Relaxed structures: P-1 Te3SeO8(001) on I-42d CuInSe2(110)

3 cells of Te3SeO8(001) on 2 of CuInSe2(110), with [1-10] along [1-11]; the film is strained by +3.5% and −1.8% in the plane and −0.9% along its normal. The learned potential PET-MAD placed the film on the substrate, for up to three pairs of terminations. DFT then relaxed up to 6 Å on each side of the interface, with the rest of the substrate held and the rest of the film rigid, and the same atoms of each slab alone.

The interface (22 Cu, 22 In, 96 O, 56 Se and 36 Te atoms), relaxed in r2SCAN+rVV10:
232
Lattice="7.1032 0 0 2.323 13.3781 0 0 0 57.6" pbc="T T F"
Se 2.553 0.927 7.025
Se 7.266 7.616 7.025
Se 4.715 4.078 7.192
Se 2.325 10.767 7.192
Cu 2.667 3.074 7.913
In 5.195 6.515 7.896
Cu 7.38 9.763 7.913
In 2.805 13.204 7.896
Cu 3.309 0.126 9.134
Cu 8.022 6.815 9.134
Se 1.193 4.343 9.237
Se 5.906 11.032 9.237
In 5.916 3.265 9.338
In 3.526 9.954 9.338
Se 5.732 0.689 9.469
Se 3.342 7.378 9.469
Se 2.285 0.762 11.238
Se 6.998 7.451 11.238
Cu 4.705 6.684 11.344
Cu 9.418 13.373 11.344
In 2.359 3.377 11.361
In 7.072 10.066 11.361
Se 4.801 4.273 11.495
Se 2.411 10.962 11.495
Se 5.988 0.937 13.286
Se 3.598 7.626 13.286
In 3.552 0 13.409
Cu 5.908 3.345 13.409
In 1.161 6.689 13.409
Cu 3.518 10.034 13.409
Se 1.099 4.08 13.533
Se 5.812 10.769 13.533
Se 4.65 4.08 15.331
Se 2.26 10.769 15.331
In 0 0 15.455
Cu 2.357 3.345 15.455
In 4.713 6.689 15.455
Cu 7.07 10.034 15.455
Se 2.436 0.937 15.578
Se 7.149 7.626 15.578
Se 1.241 4.282 17.377
Se 5.954 10.971 17.377
Cu 3.552 0 17.501
In 5.908 3.345 17.501
Cu 1.161 6.689 17.501
In 3.518 10.034 17.501
Se 5.845 0.735 17.624
Se 3.455 7.424 17.624
Se 2.294 0.735 19.423
Se 7.007 7.424 19.423
Cu 0 0 19.546
In 2.357 3.345 19.546
Cu 4.713 6.689 19.546
In 7.07 10.034 19.546
Se 4.793 4.282 19.67
Se 2.403 10.971 19.67
Se 5.988 0.937 21.468
Se 3.598 7.626 21.468
In 3.552 0 21.592
Cu 5.908 3.345 21.592
In 1.161 6.689 21.592
Cu 3.518 10.034 21.592
Se 1.099 4.08 21.715
Se 5.812 10.769 21.715
Se 4.664 4.073 23.497
Se 2.257 10.763 23.492
Cu 7.085 9.957 23.607
In 2.336 13.363 23.615
Se 2.424 0.986 23.738
Cu 2.344 3.416 23.68
In 4.665 6.68 23.654
Se 7.119 7.564 23.805
Se 5.969 11.001 25.469
In 6.058 3.324 25.578
Cu 3.466 0.021 25.666
Se 1.324 4.369 25.66
Se 3.249 7.464 25.728
In 3.545 10.053 25.653
Se 5.827 0.726 25.766
Cu 7.977 6.807 25.986
Cu 4.921 6.56 27.061
Cu 2.719 13.159 27.097
In 2.674 2.967 27.41
In 7.172 10.097 27.577
Se 4.931 4.289 27.687
Se 2.497 0.474 27.79
Se 6.809 7.597 27.917
Se 2.516 10.915 27.863
O 2.29 3.177 29.565
O 6.679 11.066 29.625
Se 7.285 12.656 30.009
Se 1.854 7.983 30.11
O 1.585 6.302 30.195
Se 3.387 4.158 30.398
O 4.675 3.081 30.799
O 3.477 8.016 30.843
O 8.828 12.317 30.762
Te 1.529 0.722 31.298
O 7.138 1.857 31.282
Te 7.193 5.119 31.315
O 5.702 6.307 31.251
Te 5.538 9.59 31.26
O 4.111 10.835 31.295
O 6.351 13.063 31.346
O 8.027 8.573 31.402
O 2.482 4.204 31.871
Te 2.463 11.158 32.438
Te 5.549 2.246 32.544
Te 4.111 6.774 32.472
O 6.566 10.507 32.617
O 2.528 1.603 32.664
O 3.322 12.872 32.726
O 6.397 3.948 32.767
O 8.009 5.99 32.808
O 5.039 8.436 32.798
Te 6.286 12.035 33.829
Te 2.296 3.181 33.865
O 4.218 3.247 33.927
Te 7.864 7.609 33.86
O 2.678 7.747 33.865
O 8.185 12.169 33.857
O 3.605 10.687 34.039
O 6.807 1.766 34.069
O 5.207 6.251 34.073
O 2.171 1.938 35.319
O 7.68 6.397 35.319
O 6.087 10.856 35.319
O 4.702 0.452 35.421
O 3.109 4.911 35.421
O 8.618 9.371 35.421
Te 6.629 0.529 35.504
Te 5.036 4.989 35.504
Te 3.443 9.448 35.504
O 6.298 2.128 36.639
O 0.883 4.164 36.565
O 4.705 6.587 36.639
O 6.393 8.624 36.565
O 3.112 11.047 36.639
O 4.799 13.083 36.565
Te 3.297 1.387 36.864
Te 1.704 5.846 36.864
Te 7.214 10.305 36.864
O 4.745 3.996 37.743
O 3.151 8.455 37.743
O 8.661 12.914 37.743
O 1.672 1.803 38.047
O 7.182 6.262 38.047
O 5.589 10.722 38.047
Te 7.256 2.973 38.06
Te 5.663 7.432 38.06
Te 4.07 11.892 38.06
O 4.011 0.287 38.698
O 2.418 4.747 38.698
O 7.928 9.206 38.698
Se 5.614 0.002 39.216
Se 4.021 4.461 39.216
Se 2.427 8.921 39.216
O 6.282 1.577 39.435
O 4.688 6.037 39.435
O 3.095 10.496 39.435
O 7.225 3.975 40.991
O 5.632 8.434 40.991
O 4.039 12.893 40.991
Se 2.38 1.094 41.208
Se 7.89 5.553 41.208
Se 6.296 10.013 41.208
O 3.984 0.807 41.723
O 2.391 5.266 41.723
O 7.901 9.725 41.723
Te 6.246 2.586 42.369
O 4.73 3.759 42.381
Te 4.653 7.045 42.369
O 3.137 8.218 42.381
Te 3.059 11.504 42.369
O 8.647 12.678 42.381
O 1.664 1.561 42.682
O 7.174 6.02 42.682
O 5.58 10.48 42.682
Te 3.102 4.171 43.562
Te 1.509 8.631 43.562
Te 7.019 13.09 43.562
O 7.21 3.428 43.79
O 5.616 7.887 43.79
O 4.023 12.347 43.79
O 5.516 1.394 43.864
O 3.923 5.853 43.864
O 2.329 10.312 43.864
Te 1.367 0.57 44.925
Te 6.876 5.029 44.925
Te 5.283 9.489 44.925
O 3.294 0.633 45.012
O 1.701 5.093 45.012
O 7.21 9.552 45.012
O 4.224 3.626 45.111
O 2.63 8.085 45.111
O 8.14 12.545 45.111
O 6.685 3.764 46.363
O 5.091 8.223 46.363
O 3.498 12.683 46.363
O 2.13 2.264 46.527
O 7.639 6.723 46.527
O 6.046 11.183 46.527
Te 4.041 2.402 46.579
Te 2.448 6.861 46.579
Te 7.958 11.32 46.579
O 6.984 1.554 47.651
O 3.757 3.98 47.735
O 5.39 6.014 47.651
O 2.164 8.439 47.735
O 3.797 10.473 47.651
O 7.674 12.899 47.735
Te 0.702 3.254 47.943
Te 6.212 7.714 47.943
Te 4.618 12.173 47.943
O 3.833 1.359 48.876
O 2.239 5.818 48.876
O 7.749 10.278 48.876
Te 6.301 0.362 49.182
O 6.209 3.645 49.166
Te 4.707 4.821 49.182
O 4.615 8.105 49.166
Te 3.114 9.281 49.182
O 3.022 12.564 49.166
O 1.449 2.18 49.767
O 6.958 6.639 49.767
O 5.365 11.098 49.767
Se 3.051 1.881 50.289
Se 1.458 6.341 50.289
Se 6.968 10.8 50.289
O 3.697 3.453 50.52
O 2.104 7.912 50.52
O 7.614 12.372 50.52

The strained slab of P-1 Te3SeO8(001) alone (96 O, 12 Se and 36 Te atoms), relaxed in r2SCAN+rVV10:
144
Lattice="7.1032 0 0 2.323 13.3781 0 0 0 34.56" pbc="T T F"
O 2.723 2.069 6.997
O 8.233 6.529 6.998
O 6.639 10.989 6.997
Se 3.35 3.653 7.202
Se 1.757 8.113 7.202
Se 7.266 12.573 7.202
O 4.95 3.389 7.739
O 3.357 7.848 7.74
O 8.867 12.308 7.74
Te 1.697 0.724 8.327
Te 7.207 5.184 8.327
Te 5.614 9.643 8.327
O 7.316 1.913 8.355
O 5.722 6.372 8.356
O 4.129 10.832 8.356
O 2.557 4.181 8.606
O 8.067 8.64 8.607
O 6.473 13.099 8.607
Te 5.712 2.292 9.549
Te 4.118 6.751 9.549
Te 2.525 11.211 9.549
O 2.642 1.556 9.774
O 6.517 3.989 9.845
O 1.048 6.016 9.774
O 4.924 8.447 9.844
O 6.559 10.475 9.774
O 3.331 12.907 9.844
Te 2.377 3.133 10.922
Te 7.886 7.592 10.922
Te 6.292 12.052 10.922
O 4.281 3.256 10.985
O 2.687 7.715 10.985
O 8.197 12.174 10.985
O 6.81 1.767 11.127
O 5.217 6.226 11.127
O 3.624 10.686 11.127
O 2.172 1.921 12.384
O 7.681 6.38 12.384
O 6.088 10.84 12.384
O 4.703 0.435 12.487
O 3.11 4.895 12.487
O 8.62 9.354 12.487
Te 6.63 0.513 12.569
Te 5.037 4.972 12.569
Te 3.444 9.431 12.569
O 0.884 4.148 13.63
O 6.394 8.607 13.63
O 4.8 13.066 13.63
O 6.3 2.111 13.704
O 4.706 6.571 13.704
O 3.113 11.03 13.704
Te 3.298 1.37 13.93
Te 1.705 5.829 13.93
Te 7.215 10.289 13.93
O 4.746 3.979 14.809
O 3.152 8.438 14.809
O 8.662 12.898 14.809
O 1.673 1.786 15.113
Te 7.258 2.956 15.125
O 7.183 6.246 15.113
Te 5.664 7.416 15.125
O 5.59 10.705 15.113
Te 4.071 11.875 15.125
O 4.013 0.271 15.764
O 2.419 4.73 15.764
O 7.929 9.189 15.764
Se 4.022 4.444 16.282
Se 2.428 8.904 16.282
Se 7.938 13.363 16.282
O 6.283 1.56 16.501
O 4.689 6.02 16.501
O 3.096 10.479 16.501
O 7.226 3.958 18.056
O 5.633 8.417 18.056
O 4.04 12.877 18.056
Se 2.381 1.077 18.273
Se 7.891 5.537 18.273
Se 6.297 9.996 18.273
O 3.985 0.79 18.789
O 2.392 5.249 18.789
O 7.902 9.709 18.789
Te 6.247 2.569 19.434
O 4.731 3.742 19.447
Te 4.654 7.028 19.434
O 3.138 8.202 19.447
Te 3.061 11.488 19.434
O 8.648 12.661 19.447
O 1.665 1.544 19.747
O 7.175 6.003 19.747
O 5.581 10.463 19.747
Te 3.103 4.155 20.628
Te 1.51 8.614 20.628
Te 7.02 13.073 20.628
O 5.517 1.377 20.929
O 7.211 3.411 20.855
O 3.924 5.836 20.929
O 5.617 7.871 20.855
O 2.331 10.296 20.929
O 4.024 12.33 20.855
Te 1.368 0.553 21.99
Te 6.878 5.013 21.99
Te 5.284 9.472 21.99
O 3.295 0.617 22.077
O 1.702 5.076 22.077
O 7.212 9.535 22.077
O 4.225 3.61 22.176
O 2.631 8.069 22.176
O 8.141 12.528 22.176
O 6.686 3.747 23.428
O 5.092 8.207 23.428
O 3.499 12.666 23.428
O 2.131 2.247 23.592
Te 4.043 2.385 23.645
O 7.64 6.707 23.592
Te 2.449 6.845 23.645
O 6.047 11.166 23.592
Te 7.959 11.304 23.645
O 6.985 1.538 24.716
O 5.391 5.997 24.716
O 3.798 10.456 24.716
O 3.758 3.963 24.801
O 2.165 8.422 24.801
O 7.675 12.882 24.801
Te 0.703 3.238 25.009
Te 6.213 7.697 25.009
Te 4.619 12.156 25.009
O 3.834 1.342 25.942
O 2.24 5.802 25.942
O 7.75 10.261 25.942
Te 6.302 0.345 26.247
O 6.21 3.629 26.231
Te 4.708 4.804 26.247
O 4.616 8.088 26.231
Te 3.115 9.264 26.247
O 3.023 12.547 26.231
O 1.45 2.163 26.833
O 6.96 6.622 26.833
O 5.366 11.082 26.833
Se 3.052 1.865 27.355
Se 1.459 6.324 27.355
Se 6.969 10.783 27.355
O 3.698 3.436 27.586
O 2.105 7.896 27.586
O 7.615 12.355 27.586
